Relaxed structures from a DFT study of HMe-amd adsorbed on Cu(111)

They can include metastable forms and reference structures, such as a clean host or a free molecule. Learned potentials proposed many of the starting structures, and made any amorphous part.

A slab (C4Cu64H10N2), relaxed in rev-vdW-DF2 with the first 32 atoms held:
80
Lattice="10.2041 0 0 -5.102 8.837 0 0 0 25" pbc="T T F"
Cu 1.276 0.736 6
Cu 3.826 0.736 6
Cu 6.378 0.736 6
Cu 8.929 0.736 6
Cu 0 2.946 6
Cu 2.551 2.946 6
Cu 5.102 2.946 6
Cu 7.653 2.946 6
Cu -1.276 5.155 6
Cu 1.275 5.155 6
Cu 3.826 5.155 6
Cu 6.378 5.155 6
Cu -2.551 7.364 6
Cu 0 7.364 6
Cu 2.551 7.364 6
Cu 5.102 7.364 6
Cu 0 0 8.083
Cu 2.551 0 8.083
Cu 5.102 0 8.083
Cu 7.653 0 8.083
Cu -1.276 2.209 8.083
Cu 1.275 2.209 8.083
Cu 3.826 2.209 8.083
Cu 6.378 2.209 8.083
Cu -2.551 4.418 8.083
Cu 0 4.418 8.083
Cu 2.551 4.418 8.083
Cu 5.102 4.418 8.083
Cu -3.827 6.628 8.083
Cu -1.276 6.628 8.083
Cu 1.276 6.628 8.083
Cu 3.826 6.628 8.083
Cu -0.034 1.493 10.132
Cu 7.62 1.496 10.139
Cu -1.314 3.704 10.142
Cu 1.237 3.701 10.13
Cu 3.798 3.702 10.141
Cu 6.344 3.7 10.147
Cu -2.584 5.912 10.149
Cu -0.039 5.91 10.135
Cu 2.517 5.909 10.144
Cu -3.859 8.114 10.142
Cu 1.241 8.12 10.137
Cu 3.794 8.121 10.147
Cu 2.539 1.478 10.183
Cu 5.041 1.482 10.191
Cu 5.069 5.911 10.15
Cu -1.316 8.15 10.198
Cu 1.206 0.747 12.171
Cu 6.364 0.759 12.169
Cu 8.889 0.762 12.214
Cu -0.049 2.968 12.187
Cu 2.503 3.003 12.157
Cu 5.068 2.987 12.2
Cu 7.614 2.97 12.213
Cu -1.316 5.175 12.211
Cu 1.231 5.18 12.202
Cu 3.785 5.184 12.213
Cu 6.337 5.177 12.22
Cu -2.605 7.375 12.21
Cu -0.028 7.363 12.172
Cu 2.518 7.382 12.201
Cu 5.056 7.384 12.217
Cu 3.769 0.764 12.495
H 1.799 1.923 14.121
N 3.989 0.858 14.536
H 0.112 7.996 14.515
H 6.075 0.647 14.956
N 2.218 2.265 14.999
C 5.119 0.102 15.075
H 0.616 3.563 15.086
C 3.396 1.707 15.346
C 1.518 3.341 15.674
H 2.118 4.265 15.716
H -0.116 8.678 16.138
H 5.069 2.159 16.622
C 3.975 2.097 16.68
H 1.208 3.058 16.692
H 3.589 3.067 17.012
H 3.718 1.351 17.449

A slab (C4Cu64H10N2), relaxed in rev-vdW-DF2 with the first 32 atoms held:
80
Lattice="10.2041 0 0 -5.102 8.837 0 0 0 25" pbc="T T F"
Cu 1.276 0.736 6
Cu 3.826 0.736 6
Cu 6.378 0.736 6
Cu 8.929 0.736 6
Cu 0 2.946 6
Cu 2.551 2.946 6
Cu 5.102 2.946 6
Cu 7.653 2.946 6
Cu -1.276 5.155 6
Cu 1.275 5.155 6
Cu 3.826 5.155 6
Cu 6.378 5.155 6
Cu -2.551 7.364 6
Cu 0 7.364 6
Cu 2.551 7.364 6
Cu 5.102 7.364 6
Cu 0 0 8.083
Cu 2.551 0 8.083
Cu 5.102 0 8.083
Cu 7.653 0 8.083
Cu -1.276 2.209 8.083
Cu 1.275 2.209 8.083
Cu 3.826 2.209 8.083
Cu 6.378 2.209 8.083
Cu -2.551 4.418 8.083
Cu 0 4.418 8.083
Cu 2.551 4.418 8.083
Cu 5.102 4.418 8.083
Cu -3.827 6.628 8.083
Cu -1.276 6.628 8.083
Cu 1.276 6.628 8.083
Cu 3.826 6.628 8.083
Cu -0.034 1.496 10.139
Cu 7.621 1.492 10.134
Cu -1.304 3.703 10.142
Cu 1.241 3.699 10.145
Cu 3.787 3.702 10.14
Cu 6.349 3.7 10.131
Cu -2.579 5.908 10.136
Cu -0.034 5.913 10.147
Cu 2.515 5.91 10.148
Cu 5.068 5.909 10.147
Cu -3.859 8.12 10.139
Cu 1.242 8.114 10.141
Cu 3.791 8.121 10.147
Cu 2.544 1.48 10.193
Cu 5.046 1.478 10.182
Cu -1.306 8.148 10.197
Cu 6.365 0.748 12.174
Cu 1.209 0.758 12.171
Cu 8.887 0.761 12.215
Cu -0.043 2.97 12.211
Cu 2.503 2.987 12.2
Cu 5.067 2.999 12.153
Cu 7.62 2.967 12.192
Cu -1.314 5.173 12.211
Cu 1.234 5.176 12.218
Cu 3.784 5.184 12.213
Cu 6.34 5.178 12.203
Cu -2.605 7.362 12.169
Cu -0.025 7.372 12.208
Cu 2.515 7.383 12.214
Cu 5.053 7.383 12.204
Cu 3.805 0.761 12.494
H 5.728 1.973 14.133
N 3.584 0.821 14.537
H -2.672 7.91 14.501
H 1.509 0.518 14.96
N 5.295 2.295 15.013
C 2.488 0.014 15.071
H 6.83 3.671 15.095
C 4.138 1.69 15.352
C 5.941 3.407 15.684
H 5.295 4.299 15.726
H -2.467 8.585 16.13
H 2.443 2.086 16.616
C 3.537 2.05 16.686
H 6.266 3.142 16.703
H 3.896 3.024 17.034
H 3.804 1.301 17.448

A slab (C4Cu64H10N2), relaxed in rev-vdW-DF2 with the first 32 atoms held:
80
Lattice="10.2041 0 0 -5.102 8.837 0 0 0 25" pbc="T T F"
Cu 1.276 0.736 6
Cu 3.826 0.736 6
Cu 6.378 0.736 6
Cu 8.929 0.736 6
Cu 0 2.946 6
Cu 2.551 2.946 6
Cu 5.102 2.946 6
Cu 7.653 2.946 6
Cu -1.276 5.155 6
Cu 1.275 5.155 6
Cu 3.826 5.155 6
Cu 6.378 5.155 6
Cu -2.551 7.364 6
Cu 0 7.364 6
Cu 2.551 7.364 6
Cu 5.102 7.364 6
Cu 0 0 8.083
Cu 2.551 0 8.083
Cu 5.102 0 8.083
Cu 7.653 0 8.083
Cu -1.276 2.209 8.083
Cu 1.275 2.209 8.083
Cu 3.826 2.209 8.083
Cu 6.378 2.209 8.083
Cu -2.551 4.418 8.083
Cu 0 4.418 8.083
Cu 2.551 4.418 8.083
Cu 5.102 4.418 8.083
Cu -3.827 6.628 8.083
Cu -1.276 6.628 8.083
Cu 1.276 6.628 8.083
Cu 3.826 6.628 8.083
Cu -0.035 1.49 10.137
Cu 2.514 1.488 10.132
Cu 5.071 1.493 10.144
Cu 7.619 1.489 10.148
Cu -1.308 3.697 10.135
Cu 3.794 3.696 10.139
Cu -2.585 5.91 10.129
Cu 5.072 5.914 10.134
Cu -3.863 8.127 10.132
Cu 3.794 8.123 10.133
Cu 1.24 3.719 10.165
Cu 6.343 3.7 10.15
Cu -0.02 5.925 10.207
Cu 2.504 5.904 10.163
Cu -1.288 8.107 10.18
Cu 1.217 8.113 10.182
Cu 1.23 0.764 12.203
Cu 3.779 0.783 12.186
Cu 6.34 0.779 12.211
Cu 8.89 0.762 12.215
Cu 2.522 2.949 12.194
Cu -0.054 2.95 12.188
Cu 5.063 2.97 12.22
Cu 7.609 2.967 12.22
Cu -1.356 5.153 12.157
Cu 3.817 5.169 12.17
Cu 6.331 5.178 12.215
Cu -2.627 7.385 12.16
Cu 2.534 7.41 12.164
Cu 5.06 7.39 12.204
Cu 1.258 5.156 12.294
Cu -0.04 7.412 12.404
N 1.152 5.248 14.51
N -0.358 7.006 14.493
H 1.171 4.246 14.728
H -2.446 7.385 14.684
H 3.239 5.395 14.768
H 2.377 6.956 14.759
C -0.086 5.818 14.916
H -1.376 8.791 14.863
C 2.334 5.917 15.111
C -1.477 7.723 15.101
H -0.917 3.929 15.448
C -0.939 4.969 15.811
H -1.983 5.304 15.824
H 2.284 5.899 16.214
H -1.497 7.598 16.196
H -0.548 4.972 16.843

A slab (C4Cu64H10N2), relaxed in rev-vdW-DF2 with the first 32 atoms held:
80
Lattice="10.2041 0 0 -5.102 8.837 0 0 0 25" pbc="T T F"
Cu 1.276 0.736 6
Cu 3.826 0.736 6
Cu 6.378 0.736 6
Cu 8.929 0.736 6
Cu 0 2.946 6
Cu 2.551 2.946 6
Cu 5.102 2.946 6
Cu 7.653 2.946 6
Cu -1.276 5.155 6
Cu 1.275 5.155 6
Cu 3.826 5.155 6
Cu 6.378 5.155 6
Cu -2.551 7.364 6
Cu 0 7.364 6
Cu 2.551 7.364 6
Cu 5.102 7.364 6
Cu 0 0 8.083
Cu 2.551 0 8.083
Cu 5.102 0 8.083
Cu 7.653 0 8.083
Cu -1.276 2.209 8.083
Cu 1.275 2.209 8.083
Cu 3.826 2.209 8.083
Cu 6.378 2.209 8.083
Cu -2.551 4.418 8.083
Cu 0 4.418 8.083
Cu 2.551 4.418 8.083
Cu 5.102 4.418 8.083
Cu -3.827 6.628 8.083
Cu -1.276 6.628 8.083
Cu 1.276 6.628 8.083
Cu 3.826 6.628 8.083
Cu -0.038 1.498 10.141
Cu 5.072 1.49 10.135
Cu 7.617 1.494 10.147
Cu -1.306 3.704 10.146
Cu 6.346 3.703 10.137
Cu -2.58 5.908 10.14
Cu -0.034 5.908 10.146
Cu 2.51 5.912 10.142
Cu 5.073 5.908 10.134
Cu -3.857 8.118 10.134
Cu -1.309 8.119 10.139
Cu 1.24 8.12 10.148
Cu 3.791 8.121 10.148
Cu 2.519 1.519 10.185
Cu 1.265 3.688 10.204
Cu 3.77 3.688 10.185
Cu 1.215 0.746 12.153
Cu 3.806 0.745 12.178
Cu 6.339 0.758 12.218
Cu 8.877 0.759 12.209
Cu -0.062 2.968 12.208
Cu 5.087 2.96 12.169
Cu 7.612 2.97 12.216
Cu -1.318 5.18 12.213
Cu 1.225 5.198 12.205
Cu 3.789 5.206 12.156
Cu 6.343 5.18 12.197
Cu -2.588 7.382 12.193
Cu -0.043 7.389 12.22
Cu 2.505 7.396 12.214
Cu 5.061 7.387 12.199
Cu 2.5 2.963 12.499
H 1.044 1.174 14.477
H 3.468 4.976 14.519
N 2.837 2.978 14.582
H 4.807 3.837 14.759
H -2.89 8.688 14.795
C 3.746 4.034 15.017
C 1.834 0.82 15.155
C 2.908 1.854 15.26
H -0.725 8.375 16.007
H 1.382 0.657 16.148
H 4.71 2.22 16.1
H 3.67 4.188 16.111
N 3.899 1.61 16.161
C 4.138 0.305 16.763
H -1.837 8.81 17.34
H 4.986 0.393 17.451

A slab (C4Cu64H10N2), relaxed in rev-vdW-DF2 with the first 32 atoms held:
80
Lattice="10.2041 0 0 -5.102 8.837 0 0 0 25" pbc="T T F"
Cu 1.276 0.736 6
Cu 3.826 0.736 6
Cu 6.378 0.736 6
Cu 8.929 0.736 6
Cu 0 2.946 6
Cu 2.551 2.946 6
Cu 5.102 2.946 6
Cu 7.653 2.946 6
Cu -1.276 5.155 6
Cu 1.275 5.155 6
Cu 3.826 5.155 6
Cu 6.378 5.155 6
Cu -2.551 7.364 6
Cu 0 7.364 6
Cu 2.551 7.364 6
Cu 5.102 7.364 6
Cu 0 0 8.083
Cu 2.551 0 8.083
Cu 5.102 0 8.083
Cu 7.653 0 8.083
Cu -1.276 2.209 8.083
Cu 1.275 2.209 8.083
Cu 3.826 2.209 8.083
Cu 6.378 2.209 8.083
Cu -2.551 4.418 8.083
Cu 0 4.418 8.083
Cu 2.551 4.418 8.083
Cu 5.102 4.418 8.083
Cu -3.827 6.628 8.083
Cu -1.276 6.628 8.083
Cu 1.276 6.628 8.083
Cu 3.826 6.628 8.083
Cu -0.035 1.491 10.149
Cu 2.515 1.492 10.148
Cu 5.072 1.489 10.134
Cu 7.62 1.491 10.139
Cu -1.306 3.698 10.135
Cu 1.239 3.703 10.146
Cu 3.788 3.707 10.14
Cu -0.031 5.912 10.136
Cu 2.52 5.913 10.145
Cu -3.867 8.12 10.143
Cu -1.306 8.116 10.135
Cu 1.247 8.117 10.14
Cu 3.793 8.117 10.147
Cu 6.346 3.728 10.185
Cu -2.608 5.897 10.185
Cu 5.092 5.896 10.204
Cu 1.23 0.766 12.216
Cu 3.785 0.757 12.199
Cu 6.341 0.754 12.195
Cu 8.886 0.76 12.221
Cu -0.039 2.966 12.217
Cu 2.498 2.967 12.207
Cu 5.041 2.953 12.151
Cu 7.631 2.952 12.18
Cu -1.289 5.168 12.166
Cu 1.235 5.179 12.216
Cu 3.764 5.177 12.205
Cu -2.589 7.414 12.16
Cu -0.034 7.389 12.195
Cu 2.509 7.389 12.213
Cu 5.053 7.405 12.209
Cu 6.326 5.17 12.5
H 4.762 3.47 14.478
H -2.766 7.096 14.541
N 6.674 5.144 14.583
H -1.502 5.865 14.73
H 5.827 2.061 14.789
C -2.543 6.128 15.017
C 5.528 3.058 15.15
C 6.678 4.008 15.244
H 8.009 1.583 15.929
H -1.683 4.228 16.047
H 5.074 2.931 16.148
N 7.668 3.68 16.12
H -2.584 6.265 16.114
C 7.825 2.351 16.699
H 6.935 2.068 17.276
H 8.681 2.372 17.384
